Relaxed structures: CaZrO3/Sr0.5Ca0.5Hf0.25Ti0.75O3 on CaZrO3(001)

Each layer is strained to the substrate's lattice, and an alloy is one ordered cell. In a superlattice, the layers' middles were held while the interfaces relaxed.

Bulk Sr0.5Ca0.5Hf0.25Ti0.75O3, strained in its (001) plane, started from a⁻a⁻c⁺ tilts (Sr0.5Ca0.5Hf0.25Ti0.75O3), relaxed in r2SCAN:
{"group": "P-1", "cell": {"a": 5.671, "b": 5.671, "c": 7.71, "alpha": 90.01, "beta": 90.12, "gamma": 90.0}, "sites": [["Ca", "2i", 0.4981, 0.0297, 0.2598], ["Hf", "1a", 0, 0, 0], ["O", "2i", 0.0746, 0.988, 0.7411], ["O", "2i", 0.2247, 0.2893, 0.0229], ["O", "2i", 0.2363, 0.2648, 0.4767], ["O", "2i", 0.2699, 0.7699, 0.4595], ["O", "2i", 0.2921, 0.7794, 0.044], ["O", "2i", 0.4451, 0.5337, 0.7481], ["Sr", "2i", 0.0029, 0.5157, 0.2558], ["Ti", "1b", 0, 0, 0.5], ["Ti", "1e", 0.5, 0.5, 0], ["Ti", "1h", 0.5, 0.5, 0.5]]}

Bulk Sr0.5Ca0.5Hf0.25Ti0.75O3, strained in its (001) plane, started from a⁻a⁻c⁻ tilts (Sr0.5Ca0.5Hf0.25Ti0.75O3), relaxed in r2SCAN:
{"group": "P-1", "cell": {"a": 5.671, "b": 5.671, "c": 7.719, "alpha": 90.07, "beta": 90.21, "gamma": 90.0}, "sites": [["Ca", "2i", 0.4805, 0.9966, 0.7379], ["Hf", "1a", 0, 0, 0], ["O", "2i", 0.048, 0.9478, 0.7411], ["O", "2i", 0.2216, 0.2922, 0.9879], ["O", "2i", 0.2368, 0.2631, 0.5123], ["O", "2i", 0.2701, 0.7689, 0.4576], ["O", "2i", 0.2932, 0.7803, 0.0464], ["O", "2i", 0.4772, 0.5618, 0.748], ["Sr", "2i", 0.013, 0.5035, 0.2554], ["Ti", "1b", 0, 0, 0.5], ["Ti", "1e", 0.5, 0.5, 0], ["Ti", "1h", 0.5, 0.5, 0.5]]}

A superlattice of the two layers (17 Ca, 3 Hf, 72 O, 7 Sr, 10 Ti and 11 Zr atoms), relaxed in r2SCAN:
120
Lattice="5.671 0 0 0 5.671 0 -0.004 0.0544 47.1066" pbc="T T T"
Ti 2.76 2.829 0.054
Zr 0 5.667 0.072
O 3.964 1.281 0.333
O 4.391 4.068 0.424
Ca 5.601 2.636 1.903
O 2.3 2.987 1.946
Ca 2.863 5.4 1.931
O 0.567 0.271 2.026
O 4.557 3.938 3.541
O 3.923 1.085 3.551
Zr 5.644 0.01 4.021
Zr 2.843 2.821 3.993
O 1.69 4.515 4.418
O 1.137 1.683 4.481
Ca 2.755 0.257 5.987
O 3.439 2.605 6
Ca 0.066 3.094 6.002
O 5.058 5.436 6.013
O 1.128 1.706 7.565
O 1.707 4.541 7.565
Zr 2.835 2.835 8.018
Zr 0 5.671 8.018
O 3.964 1.13 8.471
O 4.543 3.965 8.471
O 0.604 0.229 10.023
Ca 5.61 2.574 10.023
O 2.232 3.065 10.023
Ca 2.897 5.41 10.023
O 3.964 1.13 11.574
O 4.543 3.965 11.574
Zr 2.836 2.836 12.027
Zr 0 5.671 12.027
O 1.128 1.706 12.48
O 1.707 4.541 12.48
Ca 2.774 0.261 14.032
O 3.439 2.606 14.032
Ca 0.061 3.097 14.032
O 5.067 5.442 14.032
O 1.134 1.7 15.551
O 1.701 4.537 15.579
Zr 2.834 2.834 16.027
Zr 5.667 5.679 16.02
O 3.963 1.131 16.493
O 4.542 3.969 16.482
O 0.607 0.271 18.008
Ca 5.597 2.591 18.04
O 2.227 3.031 18.019
Ca 2.893 5.402 18.059
O 4.513 3.999 19.56
O 3.959 1.146 19.655
Zr 2.798 2.839 20.02
Zr 0.025 5.66 19.979
O 1.756 4.602 20.282
O 1.073 1.765 20.487
O 5.297 5.386 22.02
Sr 2.824 0.178 22.077
O 3.301 2.846 22.091
Ca 0.001 2.996 22.175
O 1.292 1.627 23.662
O 1.658 4.381 23.863
Ti 2.871 2.851 24.011
Hf 0.004 5.68 24.001
O 4.074 1.276 24.159
O 4.442 4.009 24.378
O 2.524 2.668 25.939
O 0.31 0.304 26.006
Ca 5.626 2.672 26.017
Sr 2.824 5.631 25.96
O 4.434 4.14 27.504
O 1.577 4.39 27.816
Ti 5.521 5.594 27.824
O 4.174 1.28 27.876
Ti 2.63 2.859 27.872
O 1.289 1.648 28.202
Sr 2.711 0.043 29.733
Ca 5.446 2.837 29.733
O 5.577 5.284 29.7
O 3.089 3.14 29.759
O 1.249 1.676 31.348
O 4.029 1.295 31.511
Ti 2.834 2.856 31.687
Hf -0.002 5.692 31.687
O 1.639 4.418 31.863
O 4.419 4.036 32.026
O 2.643 2.549 33.629
O 0.066 0.448 33.683
Ca 0.167 2.872 33.69
Sr 2.923 5.68 33.66
O 4.364 4.169 35.23
O 1.5 4.36 35.362
Ti 2.833 2.865 35.542
Ti -0.002 5.7 35.542
O 4.167 1.37 35.722
O 1.303 1.56 35.854
Sr 2.744 0.05 37.424
Ca 5.5 2.858 37.394
O 5.601 5.282 37.401
O 3.024 3.18 37.454
O 1.225 1.714 39.064
O 4.013 1.303 39.287
Ti 2.815 2.885 39.411
Hf -0.001 5.703 39.403
O 1.659 4.462 39.517
O 4.426 4.044 39.747
O 0.163 0.394 41.407
O 2.542 2.658 41.351
Ca 0.176 2.855 41.378
Sr 2.933 5.677 41.37
O 4.382 4.095 42.936
O 4.093 1.348 43.222
Ti 0.149 0.151 43.304
Ti 3.038 2.884 43.262
O 1.503 4.471 43.332
O 1.229 1.618 43.611
Ca 0.063 3.114 45.094
O 5.337 5.498 45.139
Sr 2.854 0.167 45.174
O 3.205 2.985 45.206
O 1.195 1.807 46.769
O 1.652 4.52 46.919
